Relaxed crystal structures

Co2Ag15O3 (P-3m1), relaxed in r2SCAN:
{"group": "P-3m1", "cell": {"a": 2.882, "c": 42.13}, "sites": [["O", "1a", 0, 0, 0], ["Co", "2d", "1/3", "2/3", 0.0293], ["O", "2d", "2/3", "1/3", 0.0502], ["Ag", "2d", "2/3", "1/3", 0.1047], ["Ag", "2c", 0, 0, 0.1602], ["Ag", "2d", "1/3", "2/3", 0.2168], ["Ag", "2d", "2/3", "1/3", 0.2735], ["Ag", "2c", 0, 0, 0.3301], ["Ag", "2d", "1/3", "2/3", 0.3867], ["Ag", "2d", "2/3", "1/3", 0.4434], ["Ag", "1b", 0, 0, 0.5]]}

Ba4Sr3Co2O10 (Immm), relaxed in r2SCAN:
{"group": "Immm", "cell": {"a": 3.758, "b": 3.972, "c": 42.485}, "sites": [["Sr", "2c", 0.5, 0.5, 0], ["Co", "4i", 0, 0, 0.0468], ["O", "4j", 0.5, 0, 0.0378], ["O", "4j", 0.5, 0, 0.4583], ["O", "4i", 0, 0, 0.0915], ["Sr", "4i", 0, 0, 0.4138], ["Ba", "4i", 0, 0, 0.1515], ["O", "4i", 0, 0, 0.3516], ["O", "4i", 0, 0, 0.2189], ["Ba", "4i", 0, 0, 0.2829]]}
